Relaxed crystal structures

LaMnO3 (Fdd2), relaxed in PBE:
{"group": "Fdd2", "cell": {"a": 10.267, "b": 10.803, "c": 10.306}, "sites": [["La", "16b", 0.1048, 0.1531, 0], ["Mn", "16b", 0.1246, 0.115, 0.5118], ["O", "8a", 0, 0, 0.6007], ["O", "8a", 0, 0, 0.8888], ["O", "16b", 0.0209, 0.1953, 0.3776], ["O", "16b", 0.0585, 0.2465, 0.6334]]}

LaMnO4 (I41/a), relaxed in PBE:
{"group": "I4_1/a", "origin": 2, "cell": {"a": 5.178, "c": 12.113}, "sites": [["La", "4b", 0, 0.25, 0.625], ["Mn", "4a", 0, 0.25, 0.125], ["O", "16f", 0.1227, -0.0002, 0.2002]]}

LaCrO3 (R-3), relaxed in PBE:
{"group": "R-3", "cell": {"a": 5.504, "c": 15.345}, "sites": [["La", "6c", 0, 0, 0.3755], ["Cr", "6c", 0, 0, 0.1613], ["O", "18f", 0.3168, 0.0504, 0.2404]]}

La4Mn3O12 (I4/m), relaxed in PBE:
{"group": "I4/m", "cell": {"a": 7.673, "c": 7.832}, "sites": [["La", "8f", 0.25, 0.25, 0.25], ["Mn", "2a", 0, 0, 0], ["Mn", "4c", 0, 0.5, 0], ["O", "4d", 0, 0.5, 0.25], ["O", "4e", 0, 0, 0.2329], ["O", "8h", 0.0466, 0.2501, 0], ["O", "8h", 0.2324, 0.5457, 0]]}

LaCu2O4 (C2/c), relaxed in PBE:
{"group": "I2/a", "cell": {"a": 5.956, "b": 9.825, "c": 5.914, "beta": 90.76}, "sites": [["La", "4e", 0.25, 0.6251, 0], ["Cu", "4a", 0, 0, 0], ["Cu", "4d", 0.25, 0.25, 0.25], ["O", "8f", 0.0999, 0.0751, 0.2767], ["O", "8f", 0.9744, 0.173, 0.8577]]}
